Relaxed surfaces of Cu5Si2 (C2/m)

Miller indices refer to the conventional cell with roughly a = 8.1 Å, b = 3.6 Å, c = 5.7 Å, beta = 98.1°. A slab's termination, or an adsorbate's site, needn't be the most stable one. Unless it was free, the lattice is the bulk crystal's, which may come from another functional.

A (112) slab with H added as an adsorbate (Cu50HSi20), relaxed in r2SCAN with the first 42 atoms held:
71
Lattice="8.7601 0 0 -2.0552 8.9147 0 0 0 22.617" pbc="T T F"
Si 2.985 2.519 5.833
Si 7.365 2.519 5.833
Cu 0.781 3.746 5.844
Cu 5.161 3.746 5.844
Cu 2.973 5.06 5.811
Cu 7.353 5.06 5.811
Cu 0.802 6.371 5.827
Cu 5.182 6.371 5.827
Si -1.373 7.624 5.787
Si 3.007 7.624 5.787
Cu 0.843 8.888 5.839
Cu 5.223 8.888 5.839
Cu 0.746 1.228 5.853
Cu 5.126 1.228 5.853
Si 1.474 5.068 7.815
Si 5.855 5.068 7.815
Cu -0.671 6.355 7.933
Cu 3.709 6.355 7.933
Cu 3.655 1.257 7.955
Cu 8.035 1.257 7.955
Cu 1.482 2.522 7.978
Cu 5.862 2.522 7.978
Cu -0.719 3.795 7.962
Cu 3.661 3.795 7.962
Cu 1.598 7.616 7.983
Cu 5.979 7.616 7.983
Si -0.574 8.888 7.976
Si 3.806 8.888 7.976
Si -0.004 2.546 10.018
Si 4.376 2.546 10.018
Cu 0.102 5.087 10.03
Cu 4.482 5.087 10.03
Cu 0.121 7.637 10.041
Cu 4.501 7.637 10.041
Cu 0 0 10.058
Cu 4.38 0 10.058
Cu 2.203 1.277 10.076
Cu 6.584 1.277 10.076
Cu 2.223 3.828 10.087
Cu 6.603 3.828 10.087
Si 2.329 6.369 10.099
Si 6.709 6.369 10.099
Si 2.895 0.011 12.136
Si 7.262 0.022 12.126
Cu 5.098 1.31 12.137
Cu 5.214 6.383 12.143
Cu 0.72 1.312 12.156
Cu 2.975 2.559 12.204
Cu 7.368 2.572 12.213
Si 0.832 3.839 12.158
Cu 3.027 5.115 12.177
Cu 7.426 5.12 12.183
Cu 0.834 6.377 12.171
Cu -1.343 7.666 12.159
Cu 3.039 7.654 12.159
Si 5.22 3.854 12.304
Cu 1.464 0.044 14.28
Cu 5.829 0.013 14.277
Si 8.037 1.242 14.301
Si 3.691 1.302 14.329
Cu 1.527 2.547 14.317
Cu 5.916 2.538 14.31
Cu 3.772 3.859 14.304
Cu 1.55 5.164 14.316
Cu 5.943 5.171 14.289
Si -0.687 6.45 14.28
Si 3.715 6.396 14.288
Cu 1.552 7.682 14.271
Cu 5.932 7.682 14.261
Cu -0.638 3.86 14.351
H 0.884 3.849 15.197

A (112) slab with H added as an adsorbate (Cu50HSi20), relaxed in r2SCAN with the first 42 atoms held:
71
Lattice="8.7601 0 0 -2.0552 8.9147 0 0 0 22.617" pbc="T T F"
Si 2.985 2.519 5.833
Si 7.365 2.519 5.833
Cu 0.781 3.746 5.844
Cu 5.161 3.746 5.844
Cu 2.973 5.06 5.811
Cu 7.353 5.06 5.811
Cu 0.802 6.371 5.827
Cu 5.182 6.371 5.827
Si -1.373 7.624 5.787
Si 3.007 7.624 5.787
Cu 0.843 8.888 5.839
Cu 5.223 8.888 5.839
Cu 0.746 1.228 5.853
Cu 5.126 1.228 5.853
Si 1.474 5.068 7.815
Si 5.855 5.068 7.815
Cu -0.671 6.355 7.933
Cu 3.709 6.355 7.933
Cu 3.655 1.257 7.955
Cu 8.035 1.257 7.955
Cu 1.482 2.522 7.978
Cu 5.862 2.522 7.978
Cu -0.719 3.795 7.962
Cu 3.661 3.795 7.962
Cu 1.598 7.616 7.983
Cu 5.979 7.616 7.983
Si -0.574 8.888 7.976
Si 3.806 8.888 7.976
Si -0.004 2.546 10.018
Si 4.376 2.546 10.018
Cu 0.102 5.087 10.03
Cu 4.482 5.087 10.03
Cu 0.121 7.637 10.041
Cu 4.501 7.637 10.041
Cu 0 0 10.058
Cu 4.38 0 10.058
Cu 2.203 1.277 10.076
Cu 6.584 1.277 10.076
Cu 2.223 3.828 10.087
Cu 6.603 3.828 10.087
Si 2.329 6.369 10.099
Si 6.709 6.369 10.099
Si 2.903 0.013 12.126
Si 7.288 0.031 12.138
Cu 5.102 1.305 12.124
Cu 5.224 6.404 12.132
Cu 0.729 1.317 12.158
Cu 2.986 2.566 12.209
Cu 7.351 2.557 12.188
Si 0.831 3.843 12.239
Cu 3.044 5.12 12.178
Cu 7.399 5.124 12.154
Cu 0.843 6.367 12.166
Cu -1.318 7.665 12.167
Cu 3.051 7.662 12.152
Si 5.198 3.856 12.349
Cu 1.497 0.03 14.277
Cu 5.874 0.032 14.271
Si 3.709 1.252 14.309
Si 8.067 1.295 14.333
Cu 5.873 2.544 14.304
Cu -0.688 3.855 14.27
Cu 1.526 5.169 14.332
Cu 5.903 5.177 14.291
Si -0.668 6.402 14.291
Si 3.752 6.44 14.267
Cu 1.592 7.672 14.264
Cu 5.975 7.699 14.266
Cu 1.509 2.539 14.351
Cu 3.707 3.863 14.397
H 2.132 3.862 15.22

A (112) slab with H added as an adsorbate (Cu50HSi20), relaxed in r2SCAN with the first 42 atoms held:
71
Lattice="8.7601 0 0 -2.0552 8.9147 0 0 0 22.617" pbc="T T F"
Si 2.985 2.519 5.833
Si 7.365 2.519 5.833
Cu 0.781 3.746 5.844
Cu 5.161 3.746 5.844
Cu 2.973 5.06 5.811
Cu 7.353 5.06 5.811
Cu 0.802 6.371 5.827
Cu 5.182 6.371 5.827
Si -1.373 7.624 5.787
Si 3.007 7.624 5.787
Cu 0.843 8.888 5.839
Cu 5.223 8.888 5.839
Cu 0.746 1.228 5.853
Cu 5.126 1.228 5.853
Si 1.474 5.068 7.815
Si 5.855 5.068 7.815
Cu -0.671 6.355 7.933
Cu 3.709 6.355 7.933
Cu 3.655 1.257 7.955
Cu 8.035 1.257 7.955
Cu 1.482 2.522 7.978
Cu 5.862 2.522 7.978
Cu -0.719 3.795 7.962
Cu 3.661 3.795 7.962
Cu 1.598 7.616 7.983
Cu 5.979 7.616 7.983
Si -0.574 8.888 7.976
Si 3.806 8.888 7.976
Si -0.004 2.546 10.018
Si 4.376 2.546 10.018
Cu 0.102 5.087 10.03
Cu 4.482 5.087 10.03
Cu 0.121 7.637 10.041
Cu 4.501 7.637 10.041
Cu 0 0 10.058
Cu 4.38 0 10.058
Cu 2.203 1.277 10.076
Cu 6.584 1.277 10.076
Cu 2.223 3.828 10.087
Cu 6.603 3.828 10.087
Si 2.329 6.369 10.099
Si 6.709 6.369 10.099
Si 2.892 0.024 12.135
Cu 0.735 1.311 12.141
Cu 5.111 1.299 12.109
Cu 5.221 6.39 12.134
Si 7.266 0.031 12.163
Cu 2.994 2.569 12.164
Cu 7.366 2.558 12.203
Cu 3.045 5.122 12.175
Cu 7.42 5.114 12.156
Cu 0.841 6.402 12.152
Cu -1.333 7.665 12.173
Cu 3.045 7.67 12.17
Si 0.866 3.848 12.338
Si 5.218 3.822 12.337
Cu 5.837 0.045 14.307
Cu 1.526 0.066 14.282
Si 8.074 1.304 14.328
Cu 1.567 2.537 14.323
Cu 5.862 2.514 14.314
Cu 3.73 3.815 14.338
Cu -0.648 3.856 14.303
Cu 1.556 5.189 14.29
Cu 5.923 5.183 14.27
Si -0.643 6.412 14.279
Si 3.72 6.405 14.287
Cu 1.588 7.748 14.271
Cu 5.966 7.703 14.254
Si 3.702 1.311 15.027
H 3.716 1.293 16.531

A (112) slab with O added as an adsorbate (Cu50OSi20), relaxed in r2SCAN with the first 42 atoms held:
71
Lattice="8.7601 0 0 -2.0552 8.9147 0 0 0 22.617" pbc="T T F"
Si 2.985 2.519 5.833
Si 7.365 2.519 5.833
Cu 0.781 3.746 5.844
Cu 5.161 3.746 5.844
Cu 2.973 5.06 5.811
Cu 7.353 5.06 5.811
Cu 0.802 6.371 5.827
Cu 5.182 6.371 5.827
Si -1.373 7.624 5.787
Si 3.007 7.624 5.787
Cu 0.843 8.888 5.839
Cu 5.223 8.888 5.839
Cu 0.746 1.228 5.853
Cu 5.126 1.228 5.853
Si 1.474 5.068 7.815
Si 5.855 5.068 7.815
Cu -0.671 6.355 7.933
Cu 3.709 6.355 7.933
Cu 3.655 1.257 7.955
Cu 8.035 1.257 7.955
Cu 1.482 2.522 7.978
Cu 5.862 2.522 7.978
Cu -0.719 3.795 7.962
Cu 3.661 3.795 7.962
Cu 1.598 7.616 7.983
Cu 5.979 7.616 7.983
Si -0.574 8.888 7.976
Si 3.806 8.888 7.976
Si -0.004 2.546 10.018
Si 4.376 2.546 10.018
Cu 0.102 5.087 10.03
Cu 4.482 5.087 10.03
Cu 0.121 7.637 10.041
Cu 4.501 7.637 10.041
Cu 0 0 10.058
Cu 4.38 0 10.058
Cu 2.203 1.277 10.076
Cu 6.584 1.277 10.076
Cu 2.223 3.828 10.087
Cu 6.603 3.828 10.087
Si 2.329 6.369 10.099
Si 6.709 6.369 10.099
Si 2.898 0.023 12.132
Si 7.268 0.053 12.12
Cu 0.721 1.299 12.142
Cu 5.1 1.306 12.116
Cu 3.061 5.123 12.123
Cu 2.992 2.57 12.178
Cu 7.375 2.591 12.203
Cu 7.43 5.126 12.177
Cu 0.835 6.381 12.172
Cu 5.24 6.398 12.161
Cu -1.329 7.656 12.179
Cu 3.047 7.656 12.166
Si 5.246 3.884 12.34
Si 0.826 3.86 12.355
Cu 1.637 5.175 14.227
Cu 5.953 7.764 14.199
Cu 5.863 0.036 14.271
Cu 1.492 0.091 14.335
Si 3.699 1.294 14.331
Si 8.089 1.298 14.348
Cu 5.857 2.513 14.279
Cu 1.565 2.561 14.294
Cu 3.73 3.84 14.309
Si 3.736 6.418 14.283
Si -0.501 6.652 14.336
Cu 1.627 7.714 14.323
Cu 5.825 5.168 14.363
Cu -0.643 3.673 14.458
O -1.131 5.432 15.243

A (112) slab with O added as an adsorbate (Cu50OSi20), relaxed in r2SCAN with the first 42 atoms held:
71
Lattice="8.7601 0 0 -2.0552 8.9147 0 0 0 22.617" pbc="T T F"
Si 2.985 2.519 5.833
Si 7.365 2.519 5.833
Cu 0.781 3.746 5.844
Cu 5.161 3.746 5.844
Cu 2.973 5.06 5.811
Cu 7.353 5.06 5.811
Cu 0.802 6.371 5.827
Cu 5.182 6.371 5.827
Si -1.373 7.624 5.787
Si 3.007 7.624 5.787
Cu 0.843 8.888 5.839
Cu 5.223 8.888 5.839
Cu 0.746 1.228 5.853
Cu 5.126 1.228 5.853
Si 1.474 5.068 7.815
Si 5.855 5.068 7.815
Cu -0.671 6.355 7.933
Cu 3.709 6.355 7.933
Cu 3.655 1.257 7.955
Cu 8.035 1.257 7.955
Cu 1.482 2.522 7.978
Cu 5.862 2.522 7.978
Cu -0.719 3.795 7.962
Cu 3.661 3.795 7.962
Cu 1.598 7.616 7.983
Cu 5.979 7.616 7.983
Si -0.574 8.888 7.976
Si 3.806 8.888 7.976
Si -0.004 2.546 10.018
Si 4.376 2.546 10.018
Cu 0.102 5.087 10.03
Cu 4.482 5.087 10.03
Cu 0.121 7.637 10.041
Cu 4.501 7.637 10.041
Cu 0 0 10.058
Cu 4.38 0 10.058
Cu 2.203 1.277 10.076
Cu 6.584 1.277 10.076
Cu 2.223 3.828 10.087
Cu 6.603 3.828 10.087
Si 2.329 6.369 10.099
Si 6.709 6.369 10.099
Si 5.21 8.912 12.048
Si 2.891 0.037 12.115
Cu 5.091 1.298 12.134
Cu 3.044 5.133 12.145
Cu 0.83 6.425 12.139
Cu 5.225 6.392 12.145
Cu 0.709 1.309 12.194
Cu 2.982 2.577 12.229
Cu 7.437 5.103 12.19
Cu -1.354 7.65 12.154
Cu 3.049 7.66 12.172
Cu 7.372 2.553 12.259
Si 0.836 3.838 12.297
Si 5.234 3.864 12.29
Cu 5.814 2.565 14.25
Cu 1.591 5.23 14.236
Cu -0.522 8.896 14.207
Cu 5.875 0.04 14.29
Si 3.713 1.289 14.342
Cu 3.744 3.927 14.329
Cu 5.907 5.197 14.273
Si -0.64 6.423 14.302
Si 3.744 6.426 14.311
Cu 1.621 7.709 14.279
Cu 5.991 7.693 14.29
Si 7.985 1.176 14.369
Cu 1.652 2.582 14.384
Cu -0.651 4.04 14.46
O -0.107 2.329 15.334

A (112) slab with O added as an adsorbate (Cu50OSi20), relaxed in r2SCAN with the first 42 atoms held:
71
Lattice="8.7601 0 0 -2.0552 8.9147 0 0 0 22.617" pbc="T T F"
Si 2.985 2.519 5.833
Si 7.365 2.519 5.833
Cu 0.781 3.746 5.844
Cu 5.161 3.746 5.844
Cu 2.973 5.06 5.811
Cu 7.353 5.06 5.811
Cu 0.802 6.371 5.827
Cu 5.182 6.371 5.827
Si -1.373 7.624 5.787
Si 3.007 7.624 5.787
Cu 0.843 8.888 5.839
Cu 5.223 8.888 5.839
Cu 0.746 1.228 5.853
Cu 5.126 1.228 5.853
Si 1.474 5.068 7.815
Si 5.855 5.068 7.815
Cu -0.671 6.355 7.933
Cu 3.709 6.355 7.933
Cu 3.655 1.257 7.955
Cu 8.035 1.257 7.955
Cu 1.482 2.522 7.978
Cu 5.862 2.522 7.978
Cu -0.719 3.795 7.962
Cu 3.661 3.795 7.962
Cu 1.598 7.616 7.983
Cu 5.979 7.616 7.983
Si -0.574 8.888 7.976
Si 3.806 8.888 7.976
Si -0.004 2.546 10.018
Si 4.376 2.546 10.018
Cu 0.102 5.087 10.03
Cu 4.482 5.087 10.03
Cu 0.121 7.637 10.041
Cu 4.501 7.637 10.041
Cu 0 0 10.058
Cu 4.38 0 10.058
Cu 2.203 1.277 10.076
Cu 6.584 1.277 10.076
Cu 2.223 3.828 10.087
Cu 6.603 3.828 10.087
Si 2.329 6.369 10.099
Si 6.709 6.369 10.099
Si 2.886 0.023 12.07
Si 7.283 0.019 12.116
Cu 7.411 5.113 12.139
Cu 5.213 6.402 12.14
Cu 0.742 1.297 12.158
Cu 5.089 1.303 12.171
Cu 2.986 2.555 12.233
Cu 7.372 2.553 12.189
Cu 3.046 5.121 12.16
Cu 0.838 6.414 12.169
Cu -1.33 7.655 12.187
Cu 3.022 7.673 12.192
Si 5.22 3.834 12.31
Si 0.848 3.872 12.254
Cu 5.95 0.061 14.209
Si 8.099 1.318 14.321
Cu 1.501 2.619 14.252
Cu -0.634 3.876 14.301
Cu 1.537 5.182 14.272
Cu 5.925 5.166 14.27
Si -0.691 6.338 14.28
Si 3.739 6.418 14.286
Cu 1.616 7.627 14.344
Cu 5.959 7.663 14.285
Cu -0.656 8.904 14.327
Cu 5.989 2.594 14.355
Cu 3.729 3.952 14.377
Si 3.887 1.626 14.47
O 3.125 0.422 15.272
